Relaxed surfaces of RhPt2Cu (Cmmm)

Miller indices refer to the conventional cell with roughly a = 5.4 Å, b = 7.6 Å, c = 2.7 Å. A slab's termination, or an adsorbate's site, needn't be the most stable one. Unless it was free, the lattice is the bulk crystal's, which may come from another functional.

A (110) slab (2 Cu, 4 Pt and 2 Rh atoms), relaxed in r2SCAN with the first 4 atoms held:
8
Lattice="2.7063 0 0 0 4.6931 0 0 0 20.9721" pbc="T T F"
Cu 0 1.529 5.925
Pt 1.353 3.88 5.918
Rh 0 0 8.131
Pt 1.353 2.347 8.131
Pt 1.353 0.811 10.287
Cu 0 3.157 10.32
Rh 0 1.592 12.463
Pt 1.353 3.924 12.494

A (110) slab with H added as an adsorbate (8 Cu, 1 H, 16 Pt and 8 Rh atoms), relaxed in r2SCAN with the first 16 atoms held:
33
Lattice="5.4126 4.6931 0 -5.4126 4.6931 0 0 0 20.9721" pbc="T T F"
Pt -4.059 3.888 5.944
Pt -1.353 3.888 5.944
Pt 1.353 3.888 5.944
Pt 4.059 3.888 5.944
Rh 0 1.562 5.963
Rh -2.706 6.255 5.963
Rh 0 6.255 5.963
Rh 2.706 6.255 5.963
Cu -2.706 3.133 8.131
Cu 0 3.133 8.131
Cu 2.706 3.133 8.131
Pt -4.059 5.48 8.131
Pt -1.353 5.48 8.131
Pt 1.353 5.48 8.131
Pt 4.059 5.48 8.131
Cu 0 7.826 8.131
Pt -1.355 2.305 10.31
Pt 1.355 2.305 10.31
Rh 0 4.65 10.296
Rh -2.692 4.654 10.299
Rh 2.692 4.654 10.299
Pt -1.352 7.006 10.307
Pt 1.352 7.006 10.307
Rh 0 9.353 10.292
Cu 0 1.472 12.523
Pt -4.065 3.849 12.51
Pt 4.065 3.849 12.51
Cu -2.696 6.178 12.499
Cu 0 6.193 12.501
Cu 2.696 6.178 12.499
Pt -1.392 3.845 12.555
Pt 1.392 3.845 12.555
H 0 3.262 13.481

A (110) slab with H added as an adsorbate (8 Cu, 1 H, 16 Pt and 8 Rh atoms), relaxed in r2SCAN with the first 16 atoms held:
33
Lattice="5.4126 4.6931 0 -5.4126 4.6931 0 0 0 20.9721" pbc="T T F"
Cu 0 1.529 5.925
Pt -4.059 3.88 5.918
Pt -1.353 3.88 5.918
Pt 1.353 3.88 5.918
Pt 4.059 3.88 5.918
Cu -2.706 6.222 5.925
Cu 0 6.222 5.925
Cu 2.706 6.222 5.925
Rh 0 0 8.131
Pt -1.353 2.347 8.131
Pt 1.353 2.347 8.131
Rh -2.706 4.693 8.131
Rh 0 4.693 8.131
Rh 2.706 4.693 8.131
Pt -1.353 7.04 8.131
Pt 1.353 7.04 8.131
Cu -2.704 3.158 10.315
Cu 0.007 3.16 10.337
Cu 2.699 3.16 10.337
Pt -4.059 5.507 10.297
Pt -1.359 5.504 10.283
Pt 1.353 5.507 10.291
Pt 4.065 5.504 10.283
Cu -0.003 7.851 10.315
Rh -0.025 1.575 12.49
Pt -4.059 3.907 12.488
Pt -1.366 3.931 12.489
Pt 4.072 3.931 12.489
Pt 1.353 3.967 12.538
Rh -2.681 6.269 12.49
Rh -0.004 6.29 12.455
Rh 2.71 6.29 12.455
H 1.353 2.399 13.413

A (110) slab with H added as an adsorbate (8 Cu, 1 H, 16 Pt and 8 Rh atoms), relaxed in r2SCAN with the first 16 atoms held:
33
Lattice="5.4126 4.6931 0 -5.4126 4.6931 0 0 0 20.9721" pbc="T T F"
Cu 0 1.529 5.925
Pt -4.059 3.88 5.918
Pt -1.353 3.88 5.918
Pt 1.353 3.88 5.918
Pt 4.059 3.88 5.918
Cu -2.706 6.222 5.925
Cu 0 6.222 5.925
Cu 2.706 6.222 5.925
Rh 0 0 8.131
Pt -1.353 2.347 8.131
Pt 1.353 2.347 8.131
Rh -2.706 4.693 8.131
Rh 0 4.693 8.131
Rh 2.706 4.693 8.131
Pt -1.353 7.04 8.131
Pt 1.353 7.04 8.131
Cu -2.707 3.157 10.319
Cu 0.003 3.16 10.323
Cu 2.703 3.16 10.323
Pt -4.059 5.506 10.284
Pt -1.349 5.502 10.284
Pt 1.353 5.507 10.294
Pt 4.055 5.502 10.284
Cu 0.001 7.85 10.319
Rh -0.004 1.594 12.455
Pt -4.059 3.946 12.487
Pt -1.365 3.92 12.486
Pt 1.353 3.893 12.528
Pt 4.071 3.92 12.486
Rh -2.702 6.287 12.455
Rh -0.018 6.308 12.49
Rh 2.724 6.308 12.49
H 1.353 5.48 13.404

A (110) slab with H added as an adsorbate (8 Cu, 1 H, 16 Pt and 8 Rh atoms), relaxed in r2SCAN with the first 16 atoms held:
33
Lattice="5.4126 4.6931 0 -5.4126 4.6931 0 0 0 20.9721" pbc="T T F"
Cu 0 1.529 5.925
Pt -4.059 3.88 5.918
Pt -1.353 3.88 5.918
Pt 1.353 3.88 5.918
Pt 4.059 3.88 5.918
Cu -2.706 6.222 5.925
Cu 0 6.222 5.925
Cu 2.706 6.222 5.925
Rh 0 0 8.131
Pt -1.353 2.347 8.131
Pt 1.353 2.347 8.131
Rh -2.706 4.693 8.131
Rh 0 4.693 8.131
Rh 2.706 4.693 8.131
Pt -1.353 7.04 8.131
Pt 1.353 7.04 8.131
Cu -2.707 3.172 10.322
Cu 0 3.166 10.331
Cu 2.707 3.172 10.322
Pt -4.069 5.518 10.296
Pt -1.364 5.515 10.291
Pt 1.364 5.515 10.291
Pt 4.069 5.518 10.296
Cu 0 7.863 10.318
Pt -4.063 3.944 12.493
Pt -1.355 3.95 12.495
Pt 1.355 3.95 12.495
Pt 4.063 3.944 12.493
Rh -2.711 6.306 12.46
Rh 0 6.306 12.453
Rh 2.711 6.306 12.46
Rh 0 1.63 12.567
H 0 1.827 14.103

A (110) slab with O2H added as an adsorbate (8 Cu, 1 H, 2 O, 16 Pt and 8 Rh atoms), relaxed in r2SCAN with the first 16 atoms held:
35
Lattice="5.4126 4.6931 0 -5.4126 4.6931 0 0 0 20.9721" pbc="T T F"
Cu 0 1.529 5.925
Pt -4.059 3.88 5.918
Pt -1.353 3.88 5.918
Pt 1.353 3.88 5.918
Pt 4.059 3.88 5.918
Cu -2.706 6.222 5.925
Cu 0 6.222 5.925
Cu 2.706 6.222 5.925
Rh 0 0 8.131
Pt -1.353 2.347 8.131
Pt 1.353 2.347 8.131
Rh -2.706 4.693 8.131
Rh 0 4.693 8.131
Rh 2.706 4.693 8.131
Pt -1.353 7.04 8.131
Pt 1.353 7.04 8.131
Cu -2.667 3.138 10.319
Cu -0.031 3.141 10.32
Cu 2.735 3.139 10.346
Pt 4.06 5.426 10.306
Pt -4.045 5.495 10.286
Pt -1.35 5.492 10.297
Pt 1.339 5.497 10.294
Cu -0.031 7.827 10.349
Rh 0.028 1.596 12.443
Rh 2.696 6.279 12.448
Pt -4.061 3.883 12.451
Pt 1.375 3.886 12.469
Pt -1.343 3.812 12.625
Pt 4.071 4.002 12.625
Rh -2.778 6.282 12.553
Rh 0.086 6.287 12.583
O -1.362 5.574 13.656
O -1.105 8.41 14.577
H -1.644 7.662 14.864

A (110) slab with O2H added as an adsorbate (8 Cu, 1 H, 2 O, 16 Pt and 8 Rh atoms), relaxed in r2SCAN with the first 16 atoms held:
35
Lattice="5.4126 4.6931 0 -5.4126 4.6931 0 0 0 20.9721" pbc="T T F"
Cu 0 1.529 5.925
Pt -4.059 3.88 5.918
Pt -1.353 3.88 5.918
Pt 1.353 3.88 5.918
Pt 4.059 3.88 5.918
Cu -2.706 6.222 5.925
Cu 0 6.222 5.925
Cu 2.706 6.222 5.925
Rh 0 0 8.131
Pt -1.353 2.347 8.131
Pt 1.353 2.347 8.131
Rh -2.706 4.693 8.131
Rh 0 4.693 8.131
Rh 2.706 4.693 8.131
Pt -1.353 7.04 8.131
Pt 1.353 7.04 8.131
Cu -2.709 3.159 10.328
Cu -0.006 3.151 10.343
Cu 2.69 3.16 10.307
Pt -4.094 5.531 10.321
Pt -1.362 5.513 10.276
Pt 1.382 5.533 10.316
Pt 4.063 5.504 10.283
Cu 0.008 7.854 10.303
Rh -0.006 6.288 12.45
Pt -4.074 3.93 12.476
Pt 1.349 3.917 12.479
Pt 4.054 3.887 12.458
Pt -1.361 3.961 12.459
Rh -2.712 6.288 12.465
Rh 2.703 6.265 12.544
Rh -0.03 1.585 12.643
O -0.573 1.831 14.504
O 3.361 6.366 14.588
H 3.304 5.436 14.874

A (110) slab with O2H added as an adsorbate (8 Cu, 1 H, 2 O, 16 Pt and 8 Rh atoms), relaxed in r2SCAN with the first 16 atoms held:
35
Lattice="5.4126 4.6931 0 -5.4126 4.6931 0 0 0 20.9721" pbc="T T F"
Cu 0 1.529 5.925
Pt -4.059 3.88 5.918
Pt -1.353 3.88 5.918
Pt 1.353 3.88 5.918
Pt 4.059 3.88 5.918
Cu -2.706 6.222 5.925
Cu 0 6.222 5.925
Cu 2.706 6.222 5.925
Rh 0 0 8.131
Pt -1.353 2.347 8.131
Pt 1.353 2.347 8.131
Rh -2.706 4.693 8.131
Rh 0 4.693 8.131
Rh 2.706 4.693 8.131
Pt -1.353 7.04 8.131
Pt 1.353 7.04 8.131
Cu 2.682 3.15 10.302
Cu -2.708 3.156 10.328
Cu 0.003 3.156 10.328
Pt -4.094 5.521 10.325
Pt -1.352 5.517 10.276
Pt 1.389 5.521 10.325
Pt 4.06 5.5 10.281
Cu 0.026 7.843 10.302
Pt 4.061 3.837 12.439
Pt -1.352 3.973 12.449
Pt -4.061 3.905 12.492
Pt 1.358 3.906 12.492
Rh -2.73 6.271 12.464
Rh 0.027 6.271 12.464
Rh -0.023 1.56 12.569
Rh 2.732 6.254 12.571
O -1.352 1.804 14.124
H 4.075 4.672 14.659
O 4.063 5.514 15.17

A (021) slab (4 Cu, 8 Pt and 4 Rh atoms), relaxed in r2SCAN:
16
Lattice="5.4111 0 0 -2.7055 4.6935 0 0 0 20.9733" pbc="T T F"
Pt 1.358 0.774 7.196
Pt 4.053 0.774 7.196
Cu 0 3.147 7.193
Rh 2.706 3.136 7.222
Cu 2.706 0.005 9.368
Pt -1.351 2.35 9.412
Pt 1.351 2.35 9.412
Rh 2.706 4.691 9.403
Rh 0 1.563 11.57
Cu 2.706 1.555 11.605
Pt -1.354 3.904 11.562
Pt 1.354 3.904 11.562
Pt 1.358 0.786 13.777
Pt 4.053 0.786 13.777
Rh 0 3.118 13.751
Cu 2.706 3.107 13.78

A (021) slab with H added as an adsorbate (12 Cu, 1 H, 24 Pt and 12 Rh atoms), relaxed in r2SCAN with the first 24 atoms held:
49
Lattice="-8.1166 4.6935 0 -8.1166 -4.6935 0 0 0 20.9733" pbc="T T F"
Cu -13.528 -1.547 5.943
Cu -8.117 -1.547 5.943
Cu -2.706 -1.547 5.943
Pt -14.875 0.774 5.946
Pt -12.18 0.774 5.946
Pt -9.464 0.774 5.946
Pt -6.769 0.774 5.946
Pt -4.053 0.774 5.946
Pt -1.358 0.774 5.946
Rh -10.822 -1.557 5.972
Rh -5.411 -1.557 5.972
Rh -8.117 3.136 5.972
Cu -13.528 0.005 8.118
Cu -8.117 0.005 8.118
Cu -2.706 0.005 8.118
Pt -12.176 -2.344 8.162
Pt -9.468 -2.344 8.162
Pt -6.765 -2.344 8.162
Pt -4.057 -2.344 8.162
Rh -10.822 -0.002 8.153
Rh -5.411 -0.002 8.153
Pt -9.471 2.35 8.162
Pt -6.762 2.35 8.162
Rh -8.117 4.691 8.153
Rh -8.113 -3.128 10.327
Pt -14.882 -0.777 10.324
Pt -12.171 -0.787 10.309
Pt -9.466 -0.8 10.317
Pt -6.76 -0.79 10.318
Pt -4.064 -0.795 10.319
Rh -10.817 1.564 10.318
Cu -8.111 1.557 10.348
Rh -5.407 1.566 10.322
Pt -9.467 3.908 10.312
Cu -13.524 1.554 10.365
Cu -2.704 1.553 10.354
Rh -13.517 -1.569 12.496
Cu -10.817 -1.589 12.531
Rh -8.12 -1.543 12.53
Pt -12.14 0.776 12.531
Pt -9.451 0.793 12.52
Pt -6.755 0.814 12.526
Pt -4.044 0.791 12.533
Pt -1.361 0.783 12.531
Rh -10.81 3.123 12.503
Cu -8.111 3.113 12.532
Cu -5.384 -1.564 12.568
Pt -14.854 0.76 12.567
H -6.846 -2.435 13.461

A (021) slab with H added as an adsorbate (12 Cu, 1 H, 24 Pt and 12 Rh atoms), relaxed in r2SCAN with the first 24 atoms held:
49
Lattice="-8.1166 4.6935 0 -8.1166 -4.6935 0 0 0 20.9733" pbc="T T F"
Cu -13.528 -1.547 5.943
Cu -8.117 -1.547 5.943
Cu -2.706 -1.547 5.943
Pt -14.875 0.774 5.946
Pt -12.18 0.774 5.946
Pt -9.464 0.774 5.946
Pt -6.769 0.774 5.946
Pt -4.053 0.774 5.946
Pt -1.358 0.774 5.946
Rh -10.822 -1.557 5.972
Rh -5.411 -1.557 5.972
Rh -8.117 3.136 5.972
Cu -13.528 0.005 8.118
Cu -8.117 0.005 8.118
Cu -2.706 0.005 8.118
Pt -12.176 -2.344 8.162
Pt -9.468 -2.344 8.162
Pt -6.765 -2.344 8.162
Pt -4.057 -2.344 8.162
Rh -10.822 -0.002 8.153
Rh -5.411 -0.002 8.153
Pt -9.471 2.35 8.162
Pt -6.762 2.35 8.162
Rh -8.117 4.691 8.153
Rh -8.112 -3.135 10.322
Pt -12.175 -0.786 10.321
Pt -9.47 -0.79 10.312
Pt -6.761 -0.792 10.311
Pt -4.061 -0.792 10.311
Rh -10.827 1.558 10.322
Rh -5.411 1.572 10.323
Pt -9.468 3.903 10.312
Pt -6.764 3.907 10.321
Cu -13.528 1.552 10.376
Cu -8.116 1.556 10.353
Cu -2.706 1.556 10.353
Pt -9.482 -3.897 12.525
Cu -10.816 -1.591 12.532
Rh -8.123 -1.557 12.5
Cu -5.411 -1.573 12.536
Rh -2.699 -1.557 12.5
Pt -9.457 0.796 12.525
Pt -6.769 0.779 12.527
Pt -4.053 0.779 12.527
Cu -8.122 3.102 12.532
Rh -5.411 3.09 12.52
Pt -6.8 -3.885 12.568
Pt -12.139 0.809 12.568
H -13.528 0.016 13.467

A (021) slab with H added as an adsorbate (12 Cu, 1 H, 24 Pt and 12 Rh atoms), relaxed in r2SCAN with the first 24 atoms held:
49
Lattice="-8.1166 4.6935 0 -8.1166 -4.6935 0 0 0 20.9733" pbc="T T F"
Cu -13.528 -1.547 5.943
Cu -8.117 -1.547 5.943
Cu -2.706 -1.547 5.943
Pt -14.875 0.774 5.946
Pt -12.18 0.774 5.946
Pt -9.464 0.774 5.946
Pt -6.769 0.774 5.946
Pt -4.053 0.774 5.946
Pt -1.358 0.774 5.946
Rh -10.822 -1.557 5.972
Rh -5.411 -1.557 5.972
Rh -8.117 3.136 5.972
Cu -13.528 0.005 8.118
Cu -8.117 0.005 8.118
Cu -2.706 0.005 8.118
Pt -12.176 -2.344 8.162
Pt -9.468 -2.344 8.162
Pt -6.765 -2.344 8.162
Pt -4.057 -2.344 8.162
Rh -10.822 -0.002 8.153
Rh -5.411 -0.002 8.153
Pt -9.471 2.35 8.162
Pt -6.762 2.35 8.162
Rh -8.117 4.691 8.153
Rh -8.117 -3.13 10.329
Pt -12.172 -0.79 10.31
Pt -9.471 -0.795 10.313
Pt -6.763 -0.795 10.313
Pt -4.061 -0.79 10.31
Rh -10.821 1.565 10.318
Cu -8.117 1.555 10.35
Rh -5.412 1.565 10.318
Pt -9.467 3.911 10.317
Pt -6.766 3.911 10.317
Cu -13.531 1.551 10.36
Cu -2.702 1.551 10.36
Cu -10.829 -1.574 12.538
Cu -5.404 -1.574 12.538
Rh -2.714 -1.569 12.499
Rh -8.117 -1.525 12.531
Pt -12.173 0.788 12.528
Pt -9.467 0.801 12.526
Pt -6.766 0.801 12.526
Pt -4.061 0.788 12.528
Cu -8.117 3.102 12.526
Rh -5.403 3.124 12.499
Pt -14.849 0.78 12.572
Pt -1.385 0.78 12.572
H -8.117 -3.125 13.479

A (021) slab with H added as an adsorbate (12 Cu, 1 H, 24 Pt and 12 Rh atoms), relaxed in r2SCAN with the first 24 atoms held:
49
Lattice="-8.1166 4.6935 0 -8.1166 -4.6935 0 0 0 20.9733" pbc="T T F"
Cu -13.528 -1.547 5.943
Cu -8.117 -1.547 5.943
Cu -2.706 -1.547 5.943
Pt -14.875 0.774 5.946
Pt -12.18 0.774 5.946
Pt -9.464 0.774 5.946
Pt -6.769 0.774 5.946
Pt -4.053 0.774 5.946
Pt -1.358 0.774 5.946
Rh -10.822 -1.557 5.972
Rh -5.411 -1.557 5.972
Rh -8.117 3.136 5.972
Cu -13.528 0.005 8.118
Cu -8.117 0.005 8.118
Cu -2.706 0.005 8.118
Pt -12.176 -2.344 8.162
Pt -9.468 -2.344 8.162
Pt -6.765 -2.344 8.162
Pt -4.057 -2.344 8.162
Rh -10.822 -0.002 8.153
Rh -5.411 -0.002 8.153
Pt -9.471 2.35 8.162
Pt -6.762 2.35 8.162
Rh -8.117 4.691 8.153
Rh -8.117 -3.124 10.326
Pt -12.17 -0.794 10.316
Pt -9.47 -0.791 10.319
Pt -6.764 -0.791 10.319
Pt -4.063 -0.794 10.316
Pt -1.352 -0.782 10.315
Rh -10.819 1.557 10.323
Rh -5.415 1.557 10.323
Pt -6.765 3.911 10.315
Cu -13.527 1.558 10.359
Cu -8.117 1.557 10.355
Cu -2.706 1.558 10.359
Cu -10.81 -1.594 12.55
Cu -5.424 -1.594 12.55
Pt -14.876 0.773 12.532
Pt -12.182 0.779 12.531
Pt -9.465 0.783 12.528
Pt -6.768 0.783 12.528
Pt -4.051 0.779 12.531
Pt -1.357 0.773 12.532
Rh -10.831 3.112 12.502
Cu -8.117 3.1 12.531
Rh -5.402 3.112 12.502
Rh -8.117 -1.587 12.566
H -8.117 -1.545 14.122

A (021) slab with O2H added as an adsorbate (12 Cu, 1 H, 2 O, 24 Pt and 12 Rh atoms), relaxed in r2SCAN with the first 24 atoms held:
51
Lattice="-8.1166 4.6935 0 -8.1166 -4.6935 0 0 0 20.9733" pbc="T T F"
Cu -13.528 -1.547 5.943
Cu -8.117 -1.547 5.943
Cu -2.706 -1.547 5.943
Pt -14.875 0.774 5.946
Pt -12.18 0.774 5.946
Pt -9.464 0.774 5.946
Pt -6.769 0.774 5.946
Pt -4.053 0.774 5.946
Pt -1.358 0.774 5.946
Rh -10.822 -1.557 5.972
Rh -5.411 -1.557 5.972
Rh -8.117 3.136 5.972
Cu -13.528 0.005 8.118
Cu -8.117 0.005 8.118
Cu -2.706 0.005 8.118
Pt -12.176 -2.344 8.162
Pt -9.468 -2.344 8.162
Pt -6.765 -2.344 8.162
Pt -4.057 -2.344 8.162
Rh -10.822 -0.002 8.153
Rh -5.411 -0.002 8.153
Pt -9.471 2.35 8.162
Pt -6.762 2.35 8.162
Rh -8.117 4.691 8.153
Rh -8.108 -3.134 10.305
Pt -12.178 -0.791 10.303
Pt -9.465 -0.806 10.335
Pt -6.775 -0.809 10.344
Pt -4.071 -0.791 10.312
Pt -1.364 -0.75 10.346
Cu -13.521 1.554 10.343
Rh -10.823 1.559 10.315
Cu -8.125 1.554 10.341
Rh -5.417 1.554 10.316
Pt -6.774 3.898 10.306
Cu -2.702 1.555 10.374
Cu -10.878 -1.589 12.494
Cu -5.42 -1.606 12.532
Pt -14.844 0.756 12.502
Pt -12.179 0.773 12.528
Pt -9.467 0.807 12.514
Pt -6.777 0.78 12.525
Pt -4.076 0.759 12.528
Rh -10.849 3.094 12.499
Cu -8.11 3.079 12.529
Rh -5.419 3.1 12.5
Rh -8.17 -1.602 12.593
Pt -1.334 0.719 12.579
O -8.533 -1.83 14.48
O -9.213 -3.143 14.673
H -8.472 -3.67 15.02

A (021) slab with O2H added as an adsorbate (12 Cu, 1 H, 2 O, 24 Pt and 12 Rh atoms), relaxed in r2SCAN with the first 24 atoms held:
51
Lattice="-8.1166 4.6935 0 -8.1166 -4.6935 0 0 0 20.9733" pbc="T T F"
Cu -13.528 -1.547 5.943
Cu -8.117 -1.547 5.943
Cu -2.706 -1.547 5.943
Pt -14.875 0.774 5.946
Pt -12.18 0.774 5.946
Pt -9.464 0.774 5.946
Pt -6.769 0.774 5.946
Pt -4.053 0.774 5.946
Pt -1.358 0.774 5.946
Rh -10.822 -1.557 5.972
Rh -5.411 -1.557 5.972
Rh -8.117 3.136 5.972
Cu -13.528 0.005 8.118
Cu -8.117 0.005 8.118
Cu -2.706 0.005 8.118
Pt -12.176 -2.344 8.162
Pt -9.468 -2.344 8.162
Pt -6.765 -2.344 8.162
Pt -4.057 -2.344 8.162
Rh -10.822 -0.002 8.153
Rh -5.411 -0.002 8.153
Pt -9.471 2.35 8.162
Pt -6.762 2.35 8.162
Rh -8.117 4.691 8.153
Rh -8.111 -3.134 10.307
Pt -12.18 -0.788 10.302
Pt -9.47 -0.794 10.318
Pt -6.779 -0.807 10.34
Pt -4.066 -0.788 10.311
Cu -13.52 1.557 10.348
Rh -10.819 1.57 10.318
Cu -8.126 1.564 10.344
Rh -5.414 1.557 10.314
Pt -6.773 3.902 10.309
Pt -1.359 -0.734 10.367
Cu -2.696 1.555 10.381
Cu -10.867 -1.576 12.479
Cu -5.403 -1.601 12.535
Pt -14.84 0.76 12.505
Pt -12.171 0.781 12.532
Pt -9.458 0.792 12.52
Pt -6.771 0.781 12.524
Pt -4.079 0.761 12.528
Rh -10.833 3.102 12.502
Cu -8.107 3.084 12.53
Rh -5.409 3.106 12.498
Rh -8.111 -1.6 12.556
Pt -1.34 0.766 12.635
O -9.423 -3.248 14.541
O -8.538 -2.051 14.592
H -9.171 -1.376 14.89

A (021) slab with O2H added as an adsorbate (12 Cu, 1 H, 2 O, 24 Pt and 12 Rh atoms), relaxed in r2SCAN with the first 24 atoms held:
51
Lattice="-8.1166 4.6935 0 -8.1166 -4.6935 0 0 0 20.9733" pbc="T T F"
Cu -13.528 -1.547 5.943
Cu -8.117 -1.547 5.943
Cu -2.706 -1.547 5.943
Pt -14.875 0.774 5.946
Pt -12.18 0.774 5.946
Pt -9.464 0.774 5.946
Pt -6.769 0.774 5.946
Pt -4.053 0.774 5.946
Pt -1.358 0.774 5.946
Rh -10.822 -1.557 5.972
Rh -5.411 -1.557 5.972
Rh -8.117 3.136 5.972
Cu -13.528 0.005 8.118
Cu -8.117 0.005 8.118
Cu -2.706 0.005 8.118
Pt -12.176 -2.344 8.162
Pt -9.468 -2.344 8.162
Pt -6.765 -2.344 8.162
Pt -4.057 -2.344 8.162
Rh -10.822 -0.002 8.153
Rh -5.411 -0.002 8.153
Pt -9.471 2.35 8.162
Pt -6.762 2.35 8.162
Rh -8.117 4.691 8.153
Rh -8.123 -3.133 10.31
Pt -12.169 -0.788 10.303
Pt -9.455 -0.805 10.333
Pt -6.757 -0.8 10.328
Pt -4.066 -0.801 10.329
Rh -10.817 1.561 10.309
Cu -8.106 1.561 10.338
Rh -5.409 1.564 10.316
Cu -2.711 1.552 10.348
Pt -9.467 3.904 10.308
Cu -5.405 -3.126 10.372
Pt -14.883 -0.745 10.363
Cu -10.829 -1.6 12.544
Rh -8.182 -1.563 12.532
Pt -12.121 0.744 12.517
Pt -9.452 0.797 12.517
Pt -6.765 0.808 12.509
Pt -4.047 0.795 12.535
Pt -1.379 0.77 12.52
Rh -10.795 3.112 12.5
Cu -8.114 3.105 12.532
Rh -5.392 3.1 12.498
Cu -5.343 -1.55 12.62
Pt -14.843 0.77 12.557
O -6.306 -2.716 14.224
O -7.506 -1.886 14.551
H -8.075 -2.554 14.968
